Relaxed structures: P63/mmc Nd(0001) on Fddd RuAl2(111)

9 cells of Nd(0001) on 5 of RuAl2(111), with [5-4-10] along [11-2]; the film is strained by +4.0% and +1.1% in the plane and −3.1% along its normal. The learned potential PET-MAD placed the film on the substrate, for up to three pairs of terminations. DFT then relaxed up to 6 Å on each side of the interface, with the rest of the substrate held and the rest of the film rigid, and the same atoms of each slab alone.

The interface (Al120Nd36Ru60), relaxed in r2SCAN+rVV10:
216
Lattice="-2.2344 9.6608 0 -10.4401 -4.8304 0 0 0 46.08" pbc="T T F"
Al -7.757 -1.889 7.068
Al -11.185 2.941 7.068
Al -6.562 2.941 7.068
Al -1.94 2.941 7.068
Al -5.368 7.772 7.068
Al -9.874 0.2 7.689
Al -5.251 0.2 7.689
Al -0.628 0.2 7.689
Al -8.68 5.03 7.689
Al -4.057 5.03 7.689
Ru -10.103 -2.287 8.117
Ru -5.48 -2.287 8.117
Ru -8.909 2.543 8.117
Ru -4.286 2.543 8.117
Ru -3.092 7.374 8.117
Ru -7.763 -0.363 9.088
Ru -3.14 -0.363 9.088
Ru -11.191 4.467 9.088
Ru -6.568 4.467 9.088
Ru -1.945 4.467 9.088
Al -7.78 -2.968 9.338
Al -11.209 1.862 9.338
Al -6.586 1.862 9.338
Al -1.963 1.862 9.338
Al -5.391 6.693 9.338
Al -10.109 -0.879 10.192
Al -5.486 -0.879 10.192
Al -8.915 3.951 10.192
Al -4.292 3.951 10.192
Al -3.098 8.782 10.192
Al -10.071 -3.453 10.562
Al -8.877 1.378 10.562
Al -4.254 1.378 10.562
Al -7.683 6.208 10.562
Al -3.06 6.208 10.562
Al -7.769 -1.472 11.463
Al -11.197 3.358 11.463
Al -6.574 3.358 11.463
Al -1.951 3.358 11.463
Al -5.38 8.188 11.463
Ru -11.246 0.806 11.8
Ru -6.623 0.806 11.8
Ru -2.001 0.806 11.8
Ru -10.052 5.637 11.8
Ru -5.429 5.637 11.8
Ru -10.132 -2.032 12.693
Ru -5.509 -2.032 12.693
Ru -8.938 2.799 12.693
Ru -4.315 2.799 12.693
Ru -3.121 7.629 12.693
Al -10.186 -4.581 12.984
Al -8.992 0.249 12.984
Al -4.369 0.249 12.984
Al -7.798 5.08 12.984
Al -3.175 5.08 12.984
Al -7.875 -2.59 13.903
Al -11.304 2.241 13.903
Al -6.681 2.241 13.903
Al -2.058 2.241 13.903
Al -5.486 7.071 13.903
Al -11.272 -0.33 14.24
Al -6.649 -0.33 14.24
Al -2.026 -0.33 14.24
Al -10.078 4.5 14.24
Al -5.455 4.5 14.24
Al -10.155 -3.169 15.159
Al -8.96 1.661 15.159
Al -4.337 1.661 15.159
Al -7.766 6.492 15.159
Al -3.143 6.492 15.159
Ru -9.015 -0.888 15.449
Ru -4.392 -0.888 15.449
Ru -12.443 3.943 15.449
Ru -7.821 3.942 15.449
Ru -3.198 3.942 15.449
Ru -11.326 1.103 16.368
Ru -6.703 1.103 16.368
Ru -2.08 1.103 16.368
Ru -10.132 5.934 16.368
Ru -5.509 5.934 16.368
Al -6.758 -1.446 16.659
Al -10.186 3.385 16.659
Al -5.564 3.385 16.659
Al -0.941 3.385 16.659
Al -4.369 8.215 16.659
Al -10.263 -4.285 17.578
Al -9.069 0.545 17.578
Al -4.446 0.545 17.578
Al -7.875 5.376 17.578
Al -3.252 5.376 17.578
Al -9.037 -2.025 17.915
Al -4.414 -2.025 17.915
Al -7.843 2.805 17.915
Al -3.22 2.805 17.915
Al -2.026 7.636 17.915
Al -11.349 -0.034 18.834
Al -6.726 -0.034 18.834
Al -2.103 -0.034 18.834
Al -10.155 4.796 18.834
Al -5.532 4.796 18.834
Ru -6.78 -2.583 19.124
Ru -10.209 2.247 19.124
Ru -5.586 2.247 19.124
Ru -0.963 2.247 19.124
Ru -4.392 7.077 19.124
Ru -9.092 -0.592 20.043
Ru -4.469 -0.592 20.043
Ru -12.52 4.239 20.043
Ru -7.897 4.239 20.043
Ru -3.275 4.239 20.043
Al -9.146 -3.141 20.334
Al -7.952 1.689 20.334
Al -3.329 1.689 20.334
Al -6.758 6.519 20.334
Al -2.135 6.519 20.334
Al -6.835 -1.15 21.252
Al -10.263 3.68 21.252
Al -5.641 3.68 21.252
Al -1.018 3.68 21.252
Al -4.446 8.511 21.252
Al -10.232 1.11 21.59
Al -5.609 1.11 21.59
Al -0.986 1.11 21.59
Al -9.037 5.94 21.59
Al -4.414 5.94 21.59
Al -9.114 -1.729 22.508
Al -4.492 -1.729 22.508
Al -7.92 3.101 22.508
Al -3.297 3.101 22.508
Al -2.103 7.931 22.508
Ru -7.975 0.552 22.799
Ru -3.352 0.552 22.799
Ru -11.403 5.382 22.799
Ru -6.78 5.382 22.799
Ru -2.157 5.382 22.799
Ru -6.856 -2.286 23.701
Ru -5.657 2.542 23.699
Ru -1.028 2.537 23.7
Ru -10.283 2.557 23.699
Ru -4.47 7.389 23.722
Al -10.351 -0.002 23.983
Al -5.694 -0.013 24.013
Al -1.08 -0.005 24.035
Al -4.525 4.856 24.04
Al -9.142 4.85 24.057
Al -9.185 -2.86 24.936
Al -3.372 1.947 24.914
Al -8.01 1.998 24.898
Al -6.876 6.815 24.93
Al -2.262 6.822 24.923
Al -8.003 -0.575 25.185
Al -2.184 4.229 25.22
Al -3.354 -0.622 25.328
Al -11.413 4.223 25.336
Al -6.78 4.227 25.283
Al -10.333 1.5 26.069
Al -5.675 1.457 26.135
Al -1.02 1.448 26.178
Al -4.535 6.366 26.261
Ru -10.362 -1.082 26.379
Ru -5.787 -1.112 26.437
Ru -9.108 3.684 26.416
Ru -4.501 3.674 26.375
Al -9.104 6.234 26.352
Ru -3.303 8.571 26.494
Ru -7.99 0.864 27.332
Ru -2.2 5.695 27.294
Ru -3.396 0.868 27.37
Ru -6.797 5.662 27.433
Ru -9.188 -3.998 27.515
Al -8.278 -1.605 27.557
Al -2.252 3.202 27.702
Al -11.525 3.124 27.826
Al -6.832 3.169 27.787
Al -3.797 -1.608 27.862
Al -10.35 0.494 28.358
Al -4.418 4.922 28.394
Al -5.702 0.412 28.48
Al -1.203 0.467 28.553
Al -9.133 4.698 28.626
Nd -3.701 7.405 29.642
Nd -6.76 -2.122 30.011
Nd -10.255 -2.002 29.996
Nd -8.118 1.538 30.242
Nd -4.1 2.653 30.19
Nd -6.658 5.382 30.443
Nd -3.883 -0.368 30.815
Nd -11.309 4.424 30.78
Nd -1.668 5.41 30.787
Nd -1.577 -0.689 33.222
Nd -8.495 -0.195 33.153
Nd -8.092 3.731 33.157
Nd -4.444 5.295 33.167
Nd -5.202 1.549 33.334
Nd -1.556 2.928 33.32
Nd -8.58 -3.607 33.5
Nd -5.19 -2.258 33.504
Nd -11.296 2.141 33.614
Nd -9.704 -1.86 36.273
Nd -6.224 -0.25 36.273
Nd -2.744 1.36 36.273
Nd -9.289 1.897 36.273
Nd -5.809 3.507 36.273
Nd -12.354 4.044 36.273
Nd -2.329 5.117 36.273
Nd -8.874 5.654 36.273
Nd -5.394 7.264 36.273
Nd -8.838 -3.815 39.013
Nd -5.358 -2.204 39.013
Nd -1.878 -0.594 39.013
Nd -8.422 -0.058 39.013
Nd -4.942 1.553 39.013
Nd -11.487 2.089 39.013
Nd -1.462 3.163 39.013
Nd -8.007 3.7 39.013
Nd -4.527 5.31 39.013

The strained slab of P63/mmc Nd(0001) alone (Nd36), relaxed in r2SCAN+rVV10:
36
Lattice="-2.2344 9.6608 0 -10.4401 -4.8304 0 0 0 21.6" pbc="T T F"
Nd -9.62 -2.418 6.522
Nd -6.167 -0.798 6.499
Nd -2.682 0.777 6.494
Nd -9.216 1.334 6.508
Nd -5.743 2.957 6.533
Nd -12.295 3.502 6.522
Nd -2.27 4.551 6.497
Nd -8.82 5.072 6.495
Nd -5.308 6.715 6.528
Nd -8.327 -0.659 9.305
Nd -4.849 0.946 9.287
Nd -11.393 1.482 9.269
Nd -1.37 2.562 9.265
Nd -7.919 3.096 9.288
Nd -4.429 4.709 9.309
Nd -10.979 5.246 9.305
Nd -7.497 6.852 9.261
Nd -4.018 8.467 9.306
Nd -9.637 -2.363 12.306
Nd -6.157 -0.753 12.306
Nd -2.677 0.857 12.306
Nd -9.222 1.394 12.306
Nd -5.742 3.004 12.306
Nd -12.286 3.541 12.306
Nd -2.261 4.614 12.306
Nd -8.806 5.151 12.306
Nd -5.326 6.761 12.306
Nd -8.355 -0.56 15.045
Nd -4.875 1.05 15.045
Nd -11.42 1.587 15.045
Nd -1.395 2.66 15.045
Nd -7.94 3.197 15.045
Nd -4.46 4.807 15.045
Nd -11.005 5.344 15.045
Nd -7.524 6.954 15.045
Nd -4.044 8.564 15.045
